Relaxed structures: TaNb14Rh

One point defect at a time was put into TaNb14Rh: Nb vacancy (site 4 of 5); Ta-on-Nb antisite (site 4 of 5). The perfect cell has 32 atoms. Its lattice was held, and the atoms relaxed.

A neutral Nb vacancy (site 4 of 5) in TaNb14Rh (P4/mmm), 32-atom cell, relaxed in r2SCAN:
{"group": "Fmmm", "cell": {"a": 13.105, "b": 13.125, "c": 13.125}, "sites": [["Nb", "4b", 0, 0, 0.5], ["Nb", "8c", 0, 0.25, 0.25], ["Nb", "8d", 0.25, 0, 0.25], ["Nb", "8e", 0.25, 0.25, 0], ["Nb", "8f", 0.25, 0.25, 0.25], ["Nb", "8g", 0.2466, 0, 0.5], ["Nb", "32p", 0.1191, 0.1196, 0.1225], ["Nb", "32p", 0.1274, 0.1267, 0.3729], ["Rh", "8i", 0, 0, 0.2525], ["Ta", "8h", 0, 0.245, 0.5]]}

A neutral Nb vacancy (site 4 of 5) in TaNb14Rh (P4/mmm), 32-atom cell, relaxed in PBEsol:
{"group": "Fmmm", "cell": {"a": 12.998, "b": 13.008, "c": 13.008}, "sites": [["Nb", "4b", 0, 0, 0.5], ["Nb", "8c", 0, 0.25, 0.25], ["Nb", "8d", 0.25, 0, 0.25], ["Nb", "8e", 0.25, 0.25, 0], ["Nb", "8f", 0.25, 0.25, 0.25], ["Nb", "8g", 0.2467, 0, 0.5], ["Nb", "32p", 0.1195, 0.1198, 0.1227], ["Nb", "32p", 0.1274, 0.1267, 0.3732], ["Rh", "8i", 0, 0, 0.2533], ["Ta", "8h", 0, 0.2454, 0.5]]}

A neutral Ta-on-Nb antisite (site 4 of 5) in TaNb14Rh (P4/mmm), 32-atom cell, relaxed in r2SCAN:
{"group": "Fmmm", "cell": {"a": 13.105, "b": 13.125, "c": 13.125}, "sites": [["Nb", "4b", 0, 0, 0.5], ["Nb", "8c", 0, 0.25, 0.25], ["Nb", "8d", 0.25, 0, 0.25], ["Nb", "8e", 0.25, 0.25, 0], ["Nb", "8f", 0.25, 0.25, 0.25], ["Nb", "8g", 0.2487, 0, 0], ["Nb", "32p", 0.1243, 0.1242, 0.3745], ["Nb", "32p", 0.1248, 0.1245, 0.1262], ["Rh", "8i", 0, 0, 0.2496], ["Ta", "4a", 0, 0, 0], ["Ta", "8h", 0, 0.2484, 0]]}

A neutral Ta-on-Nb antisite (site 4 of 5) in TaNb14Rh (P4/mmm), 32-atom cell, relaxed in PBEsol:
{"group": "Fmmm", "cell": {"a": 12.998, "b": 13.008, "c": 13.008}, "sites": [["Nb", "4b", 0, 0, 0.5], ["Nb", "8c", 0, 0.25, 0.25], ["Nb", "8d", 0.25, 0, 0.25], ["Nb", "8e", 0.25, 0.25, 0], ["Nb", "8f", 0.25, 0.25, 0.25], ["Nb", "8g", 0.2489, 0, 0], ["Nb", "32p", 0.1244, 0.1243, 0.3746], ["Nb", "32p", 0.1249, 0.1246, 0.126], ["Rh", "8i", 0, 0, 0.2496], ["Ta", "4a", 0, 0, 0], ["Ta", "8h", 0, 0.2487, 0]]}
